Relaxed surfaces of CaSc2O4 (Pnma)

Miller indices refer to the conventional cell with roughly a = 9.5 Å, b = 3.1 Å, c = 11.1 Å. A slab's termination, or an adsorbate's site, needn't be the most stable one. Unless it was free, the lattice is the bulk crystal's, which may come from another functional.

A (001) slab (4 Ca, 16 O and 8 Sc atoms), relaxed in r2SCAN:
28
Lattice="3.1376 0 0 0 9.4394 0 0 0 25.3598" pbc="T T F"
O 2.353 0.097 7.715
O 0.784 6.678 8.277
Ca 2.353 2.177 8.435
Sc 0.784 8.724 8.647
O 0.784 3.934 8.718
Sc 2.353 5.496 8.674
O 0.784 1.248 9.837
O 2.353 8.285 10.264
O 2.353 5.352 10.655
Sc 0.784 3.943 11.121
Sc 2.353 0.68 11.203
Ca 0.784 7.083 11.516
O 2.353 2.741 11.849
O 0.784 0.199 12.45
O 0.784 4.918 12.91
O 2.353 7.46 13.511
Ca 0.784 2.364 13.844
Sc 2.353 5.399 14.157
Sc 0.784 8.662 14.239
O 2.353 0.632 14.705
O 2.353 3.565 15.096
O 0.784 5.968 15.522
O 0.784 8.654 16.642
Sc 2.353 0.777 16.686
Sc 0.784 4.004 16.713
Ca 2.353 6.897 16.925
O 0.784 1.959 17.083
O 2.353 4.816 17.645

A (100) slab (8 Ca, 32 O and 16 Sc atoms), relaxed in r2SCAN:
56
Lattice="3.1376 0 0 0 11.0942 0 0 0 33.7916" pbc="T T F"
Ca 0.784 1.814 7.803
O 2.353 3.451 7.941
O 2.353 0.221 8.484
Sc 0.784 4.349 9.104
O 0.784 6.33 9.076
Sc 0.784 9.931 9.183
O 2.353 8.799 9.637
O 0.784 2.328 10.063
Sc 2.353 6.791 10.275
O 2.353 4.675 10.563
Sc 2.353 1.215 10.68
O 0.784 10.821 10.964
O 0.784 7.471 11.751
Ca 2.353 9.296 12.148
Ca 0.784 3.907 12.196
O 2.353 1.906 12.589
O 2.353 5.274 13.374
Sc 0.784 6.735 13.721
O 0.784 10.275 13.77
Sc 0.784 1.265 13.922
O 2.353 7.955 14.295
O 0.784 3.156 14.767
Sc 2.353 9.852 15.185
O 2.353 0.847 15.305
Sc 2.353 4.378 15.297
O 0.784 5.829 15.69
O 0.784 9.197 16.479
Ca 2.353 7.254 16.805
Ca 0.784 1.707 16.986
O 2.353 3.65 17.312
O 2.353 0.282 18.102
O 0.784 6.394 18.487
Sc 0.784 9.925 18.495
Sc 0.784 4.305 18.606
O 2.353 8.703 19.025
O 0.784 2.408 19.497
Sc 2.353 6.812 19.87
O 2.353 4.728 20.022
Sc 2.353 1.188 20.07
O 0.784 10.821 20.417
O 0.784 7.453 21.203
Ca 0.784 3.749 21.643
Ca 2.353 9.454 21.596
O 2.353 1.924 22.041
O 2.353 5.274 22.828
Sc 0.784 6.762 23.112
O 0.784 10.222 23.229
Sc 0.784 1.244 23.517
O 2.353 7.875 23.729
O 0.784 3.252 24.155
Sc 2.353 4.384 24.608
O 2.353 0.783 24.715
Sc 2.353 9.896 24.687
O 0.784 5.768 25.308
O 0.784 8.999 25.851
Ca 2.353 7.361 25.989

A (302) slab (16 Ca, 64 O and 32 Sc atoms), relaxed in r2SCAN with the first 44 atoms held:
112
Lattice="3.1376 0 0 0 38.2642 0 0 0 25.786" pbc="T T F"
O 0.784 19.939 11.039
Ca 2.353 21.744 11.326
Sc 2.353 37.506 11.347
Ca 0.784 2.664 11.42
Sc 2.353 18.473 11.401
Sc 2.353 8.564 11.485
O 0.784 17.15 11.519
Sc 0.784 24.879 11.452
O 2.353 35.421 11.53
Sc 0.784 5.743 11.564
Ca 2.353 11.643 11.63
Sc 2.353 27.692 11.597
Sc 0.784 34.099 11.649
Sc 0.784 15.065 11.702
Ca 0.784 30.828 11.723
O 2.353 32.632 12.01
O 0.784 9.78 12.289
O 2.353 24.099 12.526
O 2.353 6.796 12.595
O 0.784 13.205 12.65
O 0.784 26.629 12.67
O 0.784 37.572 12.802
O 2.353 29.306 12.984
O 2.353 1.985 13.116
O 2.353 15.409 13.136
O 0.784 21.818 13.191
O 0.784 4.516 13.26
O 2.353 18.834 13.497
O 0.784 34.246 13.776
Sc 2.353 13.549 14.084
Sc 2.353 32.78 14.137
Ca 2.353 36.051 14.063
Sc 0.784 0.922 14.189
Ca 0.784 16.972 14.156
Sc 2.353 22.872 14.222
Sc 2.353 3.735 14.334
O 2.353 11.464 14.267
Sc 0.784 20.05 14.301
O 0.784 31.457 14.256
Sc 0.784 10.141 14.385
Ca 2.353 25.95 14.367
Sc 0.784 29.372 14.439
Ca 0.784 6.871 14.46
O 2.353 8.675 14.747
O 2.353 11.654 7.785
O 0.784 31.515 7.867
O 0.784 14.556 8.014
O 0.784 24.423 7.951
O 2.353 37.998 7.958
O 2.353 28.38 8.171
O 0.784 5.625 8.286
Ca 0.784 26.669 8.64
O 0.784 2.848 8.652
Sc 2.353 4.102 8.668
Sc 0.784 10.807 8.718
Sc 2.353 13.527 8.679
O 2.353 21.197 8.723
Sc 0.784 0.597 8.833
Ca 2.353 7.183 8.781
Sc 2.353 23.522 8.775
Sc 0.784 29.632 8.768
Sc 2.353 32.374 8.785
Sc 0.784 19.953 9.005
Ca 2.353 35.81 8.975
Ca 0.784 16.477 9.087
O 2.353 18.375 9.151
O 0.784 33.884 9.368
O 2.353 9.563 9.57
O 2.353 30.731 9.925
O 0.784 12.326 9.992
O 0.784 37.066 10.012
O 2.353 25.773 10.243
O 2.353 15.091 10.293
O 0.784 23.111 10.272
O 2.353 1.122 10.447
O 0.784 7.486 10.494
O 0.784 28.415 10.543
O 2.353 4.577 10.691
O 0.784 24.037 15.095
O 2.353 0.199 15.243
O 2.353 21.129 15.292
O 0.784 27.492 15.339
O 0.784 2.841 15.543
O 2.353 5.503 15.514
O 0.784 13.523 15.494
O 2.353 16.289 15.794
O 2.353 29.813 15.774
O 0.784 36.148 15.861
O 0.784 19.052 16.216
O 2.353 32.994 16.418
O 0.784 10.24 16.636
Ca 2.353 12.137 16.699
Sc 2.353 8.661 16.781
Ca 0.784 31.069 16.811
Sc 0.784 5.092 17.011
Ca 0.784 21.431 17.006
Sc 2.353 28.018 16.953
Sc 0.784 34.504 17.001
Sc 2.353 37.246 17.018
Ca 2.353 1.945 17.146
O 0.784 7.417 17.063
Sc 0.784 15.087 17.107
Sc 2.353 17.808 17.068
Sc 0.784 24.513 17.118
O 2.353 25.767 17.134
O 2.353 22.989 17.5
O 0.784 0.235 17.615
O 2.353 4.191 17.835
O 2.353 14.059 17.772
O 0.784 28.881 17.828
O 2.353 35.363 17.919
O 0.784 16.96 18.001

A (101) slab (8 Ca, 32 O and 16 Sc atoms), relaxed in r2SCAN with the first 26 atoms held:
56
Lattice="3.1376 0 0 0 14.5665 0 0 0 30.2442" pbc="T T F"
Ca 2.353 11.712 12.076
Sc 2.353 8.662 12.512
O 2.353 4.56 12.559
O 2.353 1.128 12.847
O 0.784 13.438 12.784
Sc 0.784 5.905 13.12
O 0.784 10.006 13.073
Ca 0.784 2.854 13.556
O 2.353 7.134 13.935
Sc 2.353 14.046 14.128
O 2.353 12.032 14.699
O 0.784 5.018 15.016
Sc 0.784 10.756 15.064
O 2.353 2.506 15.35
O 0.784 14.384 15.545
O 2.353 9.384 15.695
Ca 0.784 7.557 15.752
Sc 2.353 4.453 16.218
Sc 0.784 1.663 16.603
O 0.784 11.3 17.126
Ca 2.353 13.127 17.069
O 2.353 6.299 17.276
O 0.784 3.611 17.471
O 2.353 1.099 17.805
Sc 2.353 9.928 17.757
O 0.784 8.651 18.122
O 2.353 6.01 7.869
O 0.784 13.917 7.982
Sc 0.784 4.819 8.057
O 2.353 11.034 8.299
O 2.353 3.246 8.437
Ca 0.784 1.441 8.688
Sc 2.353 13.038 8.824
Sc 0.784 10.379 9.355
O 0.784 5.168 10.043
Ca 2.353 6.969 9.985
O 2.353 0.268 10.141
O 0.784 12.097 10.344
O 2.353 9.319 10.458
Sc 2.353 3.763 10.619
O 0.784 2.543 10.948
Sc 0.784 0.475 11.514
O 0.784 7.402 11.727
Sc 0.784 6.529 18.659
O 0.784 13.526 18.824
Ca 2.353 3.228 19.319
Sc 2.353 0.297 19.751
O 2.353 7.328 19.858
O 2.353 10.554 19.933
O 0.784 1.588 20.128
O 0.784 5.008 20.16
Sc 0.784 12.19 20.265
Ca 0.784 8.877 20.555
O 2.353 13.162 21.014
Sc 2.353 6.081 21.398
O 0.784 7.043 22.117
